Relaxed structures from a DFT study of Fe on Al's site in Al (Fm-3m)

They can include metastable forms and reference structures, such as a clean host or a free molecule. Learned potentials proposed many of the starting structures, and made any amorphous part.

A periodic cell (Al107Fe, net moment 1.9 μB), relaxed in r2SCAN:
108
Lattice="0 0 11.9832 11.9832 0 0 0 11.9832 0" pbc="T T T"
Al 0.018 0 0
Al 3.977 0 0
Fe 7.989 0 0
Al 6.044 1.945 0
Al 9.934 1.945 0
Al 1.997 1.999 0
Al 4 3.989 0
Al 7.989 4.012 0
Al 11.978 3.989 0
Al 1.997 5.992 0
Al 5.99 5.992 0
Al 9.988 5.992 0
Al 4 7.994 0
Al 7.989 7.971 0
Al 11.978 7.994 0
Al 1.997 9.984 0
Al 6.044 10.038 0
Al 9.934 10.038 0
Al 6.044 0 1.945
Al 9.934 0 1.945
Al 7.989 1.945 1.945
Al 7.989 10.038 1.945
Al 1.997 0 1.999
Al 4.011 1.984 1.984
Al 11.967 1.984 1.984
Al 1.997 3.993 2
Al 6.005 3.978 1.984
Al 9.973 3.978 1.984
Al 3.996 5.992 2
Al 7.989 5.992 1.999
Al 11.982 5.992 2
Al 1.997 7.99 2
Al 6.005 8.005 1.984
Al 9.973 8.005 1.984
Al 4.011 9.999 1.984
Al 11.967 9.999 1.984
Al 4 0 3.989
Al 7.989 0 4.012
Al 11.978 0 3.989
Al 1.997 2 3.993
Al 6.005 1.984 3.978
Al 9.973 1.984 3.978
Al 4.001 3.987 3.987
Al 7.989 3.989 3.989
Al 11.976 3.987 3.987
Al 1.997 5.992 3.997
Al 5.989 5.992 3.993
Al 9.989 5.992 3.993
Al 4.001 7.996 3.987
Al 7.989 7.994 3.989
Al 11.976 7.996 3.987
Al 1.997 9.983 3.993
Al 6.005 9.999 3.978
Al 9.973 9.999 3.978
Al 1.997 0 5.992
Al 5.99 0 5.992
Al 9.988 0 5.992
Al 3.996 2 5.992
Al 7.989 1.999 5.992
Al 11.982 2 5.992
Al 1.997 3.997 5.992
Al 5.989 3.993 5.992
Al 9.989 3.993 5.992
Al 0.002 5.992 5.992
Al 3.992 5.992 5.992
Al 7.989 5.992 5.992
Al 1.997 7.986 5.992
Al 5.989 7.99 5.992
Al 9.989 7.99 5.992
Al 3.996 9.983 5.992
Al 7.989 9.984 5.992
Al 11.982 9.983 5.992
Al 4 0 7.994
Al 7.989 0 7.971
Al 11.978 0 7.994
Al 1.997 2 7.99
Al 6.005 1.984 8.005
Al 9.973 1.984 8.005
Al 4.001 3.987 7.996
Al 7.989 3.989 7.994
Al 11.976 3.987 7.996
Al 1.997 5.992 7.986
Al 5.989 5.992 7.99
Al 9.989 5.992 7.99
Al 4.001 7.996 7.996
Al 7.989 7.994 7.994
Al 11.976 7.996 7.996
Al 1.997 9.983 7.99
Al 6.005 9.999 8.005
Al 9.973 9.999 8.005
Al 1.997 0 9.984
Al 6.044 0 10.038
Al 9.934 0 10.038
Al 7.989 1.945 10.038
Al 4.011 1.984 9.999
Al 11.967 1.984 9.999
Al 1.997 3.993 9.983
Al 6.005 3.978 9.999
Al 9.973 3.978 9.999
Al 3.996 5.992 9.983
Al 7.989 5.992 9.984
Al 11.982 5.992 9.983
Al 1.997 7.99 9.983
Al 6.005 8.005 9.999
Al 9.973 8.005 9.999
Al 4.011 9.999 9.999
Al 7.989 10.038 10.038
Al 11.967 9.999 9.999

A periodic cell (Al107Fe, net moment 1.3 μB), relaxed in RPBE:
108
Lattice="0 0 12.1963 12.1963 0 0 0 12.1963 0" pbc="T T T"
Al 0.019 0 0
Al 4.046 0 0
Fe 8.131 0 0
Al 2.033 2.036 0
Al 6.164 1.967 0
Al 10.097 1.967 0
Al 4.072 4.059 0
Al 8.131 4.085 0
Al 12.19 4.059 0
Al 2.033 6.098 0
Al 6.095 6.098 0
Al 10.166 6.098 0
Al 4.072 8.137 0
Al 8.131 8.111 0
Al 12.19 8.137 0
Al 2.033 10.161 0
Al 6.164 10.23 0
Al 10.097 10.23 0
Al 2.033 0 2.036
Al 6.164 0 1.967
Al 10.097 0 1.967
Al 4.089 2.015 2.015
Al 8.131 1.967 1.967
Al 12.173 2.015 2.015
Al 6.115 4.042 2.015
Al 10.146 4.042 2.015
Al 2.033 4.064 2.037
Al 4.067 6.098 2.037
Al 8.131 6.098 2.036
Al 12.194 6.098 2.037
Al 2.033 8.133 2.037
Al 6.115 8.154 2.015
Al 10.146 8.154 2.015
Al 4.089 10.181 2.015
Al 8.131 10.23 1.967
Al 12.173 10.181 2.015
Al 6.115 2.015 4.042
Al 10.146 2.015 4.042
Al 6.115 10.181 4.042
Al 10.146 10.181 4.042
Al 4.072 0 4.059
Al 8.131 0 4.085
Al 12.19 0 4.059
Al 2.033 2.037 4.064
Al 4.075 4.056 4.056
Al 8.131 4.059 4.059
Al 12.187 4.056 4.056
Al 2.033 6.098 4.071
Al 6.093 6.098 4.064
Al 10.168 6.098 4.064
Al 4.075 8.14 4.056
Al 8.131 8.137 4.059
Al 12.187 8.14 4.056
Al 2.033 10.159 4.064
Al 2.033 0 6.098
Al 6.095 0 6.098
Al 10.166 0 6.098
Al 4.067 2.037 6.098
Al 8.131 2.036 6.098
Al 12.194 2.037 6.098
Al 2.033 4.071 6.098
Al 6.093 4.064 6.098
Al 10.168 4.064 6.098
Al 0.006 6.098 6.098
Al 4.06 6.098 6.098
Al 8.131 6.098 6.098
Al 2.033 8.125 6.098
Al 6.093 8.133 6.098
Al 10.168 8.133 6.098
Al 4.067 10.159 6.098
Al 8.131 10.161 6.098
Al 12.194 10.159 6.098
Al 4.072 0 8.137
Al 8.131 0 8.111
Al 12.19 0 8.137
Al 2.033 2.037 8.133
Al 4.075 4.056 8.14
Al 8.131 4.059 8.137
Al 12.187 4.056 8.14
Al 2.033 6.098 8.125
Al 6.093 6.098 8.133
Al 10.168 6.098 8.133
Al 4.075 8.14 8.14
Al 8.131 8.137 8.137
Al 12.187 8.14 8.14
Al 2.033 10.159 8.133
Al 6.115 2.015 8.154
Al 10.146 2.015 8.154
Al 6.115 10.181 8.154
Al 10.146 10.181 8.154
Al 2.033 0 10.161
Al 6.164 0 10.23
Al 10.097 0 10.23
Al 4.089 2.015 10.181
Al 8.131 1.967 10.23
Al 12.173 2.015 10.181
Al 6.115 4.042 10.181
Al 10.146 4.042 10.181
Al 2.033 4.064 10.159
Al 4.067 6.098 10.159
Al 8.131 6.098 10.161
Al 12.194 6.098 10.159
Al 2.033 8.133 10.159
Al 6.115 8.154 10.181
Al 10.146 8.154 10.181
Al 4.089 10.181 10.181
Al 8.131 10.23 10.23
Al 12.173 10.181 10.181
